Crystal record: LaNi2O4 (I41/a)

The starting structure is a guess, made by putting other elements into another crystal's structure, and relaxing or resizing it with learned potentials.

Structure relaxed by r2SCAN in our DFT code. Relaxed separately: the hybrid HSE06 (our DFT code) and PBEsol (our DFT code).

Computing times, on virtual CPUs of a shared AMD EPYC server
Method | k-points | One run
r2SCAN (our DFT code) | 8×8×8 | 2 min on 2 CPUs
PBEsol (our DFT code) | 8×8×8 | 2.3 min on 1 CPU
r2SCAN (our DFT code, second run) | 8×8×8 | 98 s on 2 CPUs
rMS-RPBEl (VASP) | 8×8×8 | not given
HSE06 (our DFT code) | 8×8×8 | 3.4 min on 16 CPUs
PBEsol+DMFT (w2dynamics) | 6×6×6 | not given
One run is the wall time to compute the 14-atom cell from scratch, at fixed geometry with those k-points, plus any analysis of its bands, orbitals and charges, which differs between methods. DMFT's k-points and times are for primitive cells, which can have fewer atoms, and one run covers its bands and all the iterations of its loop.

r2SCAN tends to overstate a metal's moments. HSE06 tends to make a metal's bands too wide and its moments too large, so a GGA is often nearer to measurement. The spins were started parallel, and another order may lie lower.

The crystal is tetragonal (I41/a). Its primitive cell in extended XYZ format, in Å:
14
Lattice="-2.8972 2.8972 4.8442 2.8972 -2.8972 4.8442 2.8972 2.8972 -4.8442" pbc="T T T"
O 0.826 1.58 4.389
O 2.071 -1.58 2.878
O 1.317 0.826 1.967
O 1.58 -0.826 5.3
O 2.071 1.317 -0.456
O 3.723 1.58 2.878
O 4.477 -0.826 1.967
O 1.317 3.723 0.456
Ni 0 1.449 6.055
Ni 1.449 0 3.633
Ni 2.897 1.449 1.211
Ni 1.449 2.897 -1.211
La 0 2.897 2.422
La 0 0 0

At 0 K, PBEsol finds no imaginary vibration at the zone centre.

Formation energy (eV/atom): r2SCAN gives −2.040, HSE06 gives −1.984, PBEsol gives −1.849
Spin moment per atom (μB): r2SCAN gives 0.14, HSE06 gives 0.14, PBEsol gives 0.14
Volume per atom (Å³): r2SCAN gives 11.62, HSE06 gives 11.57, PBEsol gives 11.39
Bulk modulus (GPa): r2SCAN gives 169, PBEsol gives 171

It has no band gap in r2SCAN, and the states at the Fermi level are mainly Ni d and O p. It has none in HSE06 either. The hybrid HSE12s in our DFT code has no result, as its electronic state failed the program's own checks. Dynamical mean-field theory (PBEsol+DMFT in w2dynamics; U = 8.9 eV and J = 0.93 eV on Ni d; a static U of 8 eV on O p; no 4f states) describes the paramagnet at 600 K. Such results depend on U and J, and some true Mott insulators stay metals. The paramagnet is a metal whose quasiparticles are damped, so its mass enhancement is rough. It has a mass enhancement of 6.8 and unscreened d moments of up to 1.4 μB.